Relaxed structures from a DFT study of the aqueous cleavage of the Si-O bond of SiF-O at a corner of the cage Si4O6, whose other corners bear H (a cluster model of SiO2) by H3PO4; 3 further explicit waters

They can include metastable forms and fragments. Learned potentials proposed many of the starting structures.

The reactants' complex (1 F, 12 H, 13 O, 1 P and 4 Si atoms, singlet), relaxed in B3LYP-D4 in a continuum of water:
31
pbc="F F F"
F -2.784 -1.481 1.877
Si -1.264 -1.163 2.136
O -0.659 -1.995 3.408
Si 0.954 -1.722 3.756
O 1.081 -0.085 3.892
Si 0.582 0.921 2.638
O 1.421 0.305 1.343
Si 1.31 -1.294 0.96
O 1.736 -2.103 2.343
O -0.343 -1.579 0.835
O -0.999 0.417 2.424
O -1.765 1.025 -0.862
P -1.127 0.12 -1.851
O -1.515 -1.409 -1.685
O 0.439 0.101 -1.795
O -1.598 0.462 -3.301
O -0.492 -0.834 -5.254
O -0.191 2.548 0.729
O 1.643 2.288 -1.229
H 1.422 -2.471 4.911
H 0.829 2.283 3.062
H 2.066 -1.716 -0.204
H -1.159 -0.061 -4.056
H -1.186 -1.779 -0.836
H 0.916 0.995 -1.616
H -0.879 -1.718 -5.362
H 0.448 -0.995 -5.07
H -0.85 2.042 0.189
H -0.642 3.354 1.02
H 1.551 2.966 -1.916
H 1.056 2.579 -0.484

The products' complex (1 F, 12 H, 13 O, 1 P and 4 Si atoms, singlet), relaxed in B3LYP-D4 in a continuum of water:
31
pbc="F F F"
F 2.943 0.608 -1.919
Si 1.522 0.234 -1.313
O 0.718 1.588 -0.927
Si -0.717 2.146 -1.536
O -0.774 1.504 -3.062
Si -0.737 -0.146 -3.196
O -1.999 -0.682 -2.303
Si -2.678 -0.042 -0.933
O -1.949 1.43 -0.726
O -2.365 -0.997 0.345
O 0.664 -0.579 -2.425
O 2.239 -0.963 2.434
P 1.162 -1.162 1.344
O 1.843 -0.68 -0.017
O -0.113 -0.417 1.555
O 1.015 -2.7 1.226
O -1.004 -3.449 -0.135
O 0.146 2.253 2.252
O 2.594 1.448 3.096
H -0.785 3.599 -1.5
H -0.767 -0.628 -4.57
H -4.121 0.092 -1.119
H -0.465 2.46 2.975
H -0.076 1.333 1.982
H -1.534 -0.791 0.868
H 0.214 -3.029 0.656
H -0.793 -3.516 -1.08
H -1.623 -2.691 -0.063
H 1.735 1.868 2.821
H 2.426 0.03 2.71
H 3.28 1.877 2.56

An intermediate (1 F, 12 H, 13 O, 1 P and 4 Si atoms, singlet), relaxed in B3LYP-D4 in a continuum of water:
31
pbc="F F F"
F -1.936 -0.436 -0.168
Si -0.36 -0.364 -0.875
O 0.091 -1.792 -0.115
Si 0.68 -3.071 -0.959
O -0.316 -3.229 -2.283
Si -0.49 -1.936 -3.316
O 1.06 -1.547 -3.76
Si 2.083 -1.19 -2.497
O 2.135 -2.582 -1.588
O 1.283 -0.099 -1.584
O -1.027 -0.697 -2.382
O 1.663 1.209 1.523
P 0.892 2.06 0.45
O 1.938 2.274 -0.703
O -0.238 1.135 -0.117
O 0.342 3.342 0.949
O 0.085 -0.005 3.277
O -2.239 0.609 2.199
O -2.134 3.104 2.014
H 0.779 -4.294 -0.174
H -1.353 -2.229 -4.453
H 3.404 -0.764 -2.947
H 1.096 0.774 2.228
H 1.958 1.435 -1.246
H -2.182 0.218 1.281
H 0.188 0.281 4.201
H 0.25 -0.964 3.282
H -1.382 0.35 2.664
H -2.229 1.663 2.102
H -2.793 3.462 1.398
H -1.248 3.283 1.602

An intermediate (1 F, 12 H, 13 O, 1 P and 4 Si atoms, singlet), relaxed in B3LYP-D4 in a continuum of water:
31
pbc="F F F"
F -1.997 -0.539 -1.368
Si -0.47 -0.067 -0.878
O -0.04 0.407 -2.491
Si 0.732 1.741 -2.981
O 2.209 1.728 -2.208
Si 2.129 1.552 -0.562
O 1.232 2.848 -0.037
Si -0.307 2.947 -0.662
O -0.084 3.027 -2.305
O -1.022 1.517 -0.338
O 1.22 0.223 -0.264
O 1.237 -0.865 2.042
P -0.307 -1.096 2.087
O -0.562 -2.568 2.52
O -0.977 -0.23 3.165
O -0.88 -0.818 0.709
O 0.135 -1.823 -1.382
O -2.216 1.66 2.117
O 0.213 -3.892 0.383
H 0.872 1.878 -4.427
H 3.448 1.502 0.063
H -1.039 4.098 -0.142
H 1.455 -0.422 1.149
H -0.263 -3.218 1.809
H -1.536 0.592 2.779
H 0.99 -1.818 -1.845
H 0.164 -2.563 -0.715
H -3.172 1.496 2.08
H -1.892 1.598 1.181
H 1.101 -4.286 0.43
H -0.372 -4.61 0.088

An intermediate (1 F, 12 H, 13 O, 1 P and 4 Si atoms, singlet), relaxed in B3LYP-D4 in a continuum of water:
31
pbc="F F F"
F -2.124 -0.388 -1.175
Si -0.514 -0.164 -0.786
O -0.198 0.412 -2.38
Si 0.633 1.691 -2.914
O 2.155 1.557 -2.257
Si 2.186 1.332 -0.617
O 1.437 2.685 0.007
Si -0.102 2.98 -0.501
O -0.036 3.013 -2.143
O -0.96 1.584 -0.137
O 1.179 0.093 -0.273
O 1.147 -0.705 2.221
P -0.399 -1.043 2.227
O -0.518 -2.583 2.548
O -1.161 -0.266 3.24
O -0.888 -0.845 0.78
O -0.105 -1.879 -1.363
O -2.452 1.662 1.838
O 0.578 -3.738 0.378
H 0.659 1.859 -4.362
H 3.534 1.159 -0.089
H -0.709 4.158 0.105
H 1.402 -0.412 1.3
H -0.109 -3.144 1.832
H -2.074 0.975 2.45
H 0.483 -1.927 -2.135
H 0.177 -2.583 -0.698
H -3.357 1.373 1.636
H -1.645 1.601 0.693
H 1.541 -3.848 0.456
H 0.24 -4.611 0.116

A reactant or product on its own (1 F, 6 H, 10 O, 1 P and 4 Si atoms, singlet), relaxed in B3LYP-D4 in a continuum of water:
22
pbc="F F F"
O 3.885 0.99 1.405
P 2.538 0.87 0.833
O 2.234 1.72 -0.464
O 1.402 1.296 1.808
O 2.259 -0.639 0.417
Si 1.151 -1.645 -0.198
F 1.932 -2.99 -0.515
O 0.492 -1.056 -1.558
Si -1.104 -0.822 -1.929
O -1.55 0.656 -1.373
Si -2.046 1.128 0.128
O -0.912 2.088 0.831
O -2.077 -0.235 1.049
Si -1.674 -1.782 0.675
O -1.902 -1.902 -0.96
O -0.037 -1.943 0.866
H 2.861 1.616 -1.202
H 0.518 1.584 1.425
H -1.359 -0.993 -3.352
H -3.346 1.79 0.055
H -0.855 3.032 0.604
H -2.411 -2.762 1.456
